Tetragonal Rb2InBr5 from first principles

Rb2InBr5 was built from Cs2InCl5 (P4/mmm; itself a constructed crystal) by replacing Cl by Br, then replacing Cs by Rb.

How was it computed?
Structure relaxed by HSE06 in our DFT code. Also run on that structure: the hybrid DD-r2SCANH+SOC (our DFT code). Relaxed separately: r2SCAN (our DFT code).

Computing times, on virtual CPUs of a shared AMD EPYC server
Method | k-points | One run
HSE06 (our DFT code) | 3×3×5 | 41 s on 2 CPUs
r2SCAN (our DFT code) | 3×3×5 | 28 s on 1 CPU
DD-r2SCANH+SOC (our DFT code) | 2×2×3 | 5 min on 2 CPUs
One run is the wall time to compute the 8-atom cell from scratch, at fixed geometry with those k-points, plus any analysis of its bands, orbitals and charges, which differs between methods. One run of DD-r2SCANH+SOC (our DFT code) leaves out the run for its permittivity.

A machine-learned potential finds that this structure, once disturbed, distorts and gains at least 17 meV per atom. The formation energy's elemental references include the Br2 molecule. DD-r2SCANH is a dielectric-dependent global hybrid on r2SCAN, whose share of exact exchange is 1/ε∞. By the cell's electronic permittivity in r2SCAN, 1/ε∞ is 36.2%.

What does the calculation predict?
Property | Method and value
Band gap (eV) | HSE06 gives 2.95, r2SCAN gives 2.20, DD-r2SCANH+SOC gives 4.66
Formation energy (eV/atom) | HSE06 gives −1.488, r2SCAN gives −1.634
Volume per atom (Å³) | HSE06 gives 40.36, r2SCAN gives 39.30
Harmonic-mean electron mass (m_e) | r2SCAN gives 0.486

In HSE06 the gap is nearly direct. SOGGA11 in the program VASP disagrees on the volume per atom, giving 48.77 Å³. PBEsol+D3(BJ) in the program VASP disagrees on the volume per atom, giving 35.57 Å³.

What is known of its stability?
At 0 K, HSE06 finds a vibration that is very soft or unstable.

Where are the atoms?
data_Rb2InBr5
_symmetry_space_group_name_H-M 'P4/mmm'
_symmetry_Int_Tables_number 123
_cell_length_a 7.697
_cell_length_b 7.697
_cell_length_c 5.45
_cell_angle_alpha 90
_cell_angle_beta 90
_cell_angle_gamma 90
loop_
_atom_site_label
_atom_site_fract_x
_atom_site_fract_y
_atom_site_fract_z
Br1 0 0 0.5
Br2 0.2431 0.2431 0
In1 0 0 0
Rb1 0 0.5 0.5

In has 6 Br at 2.65 to 2.72 Å.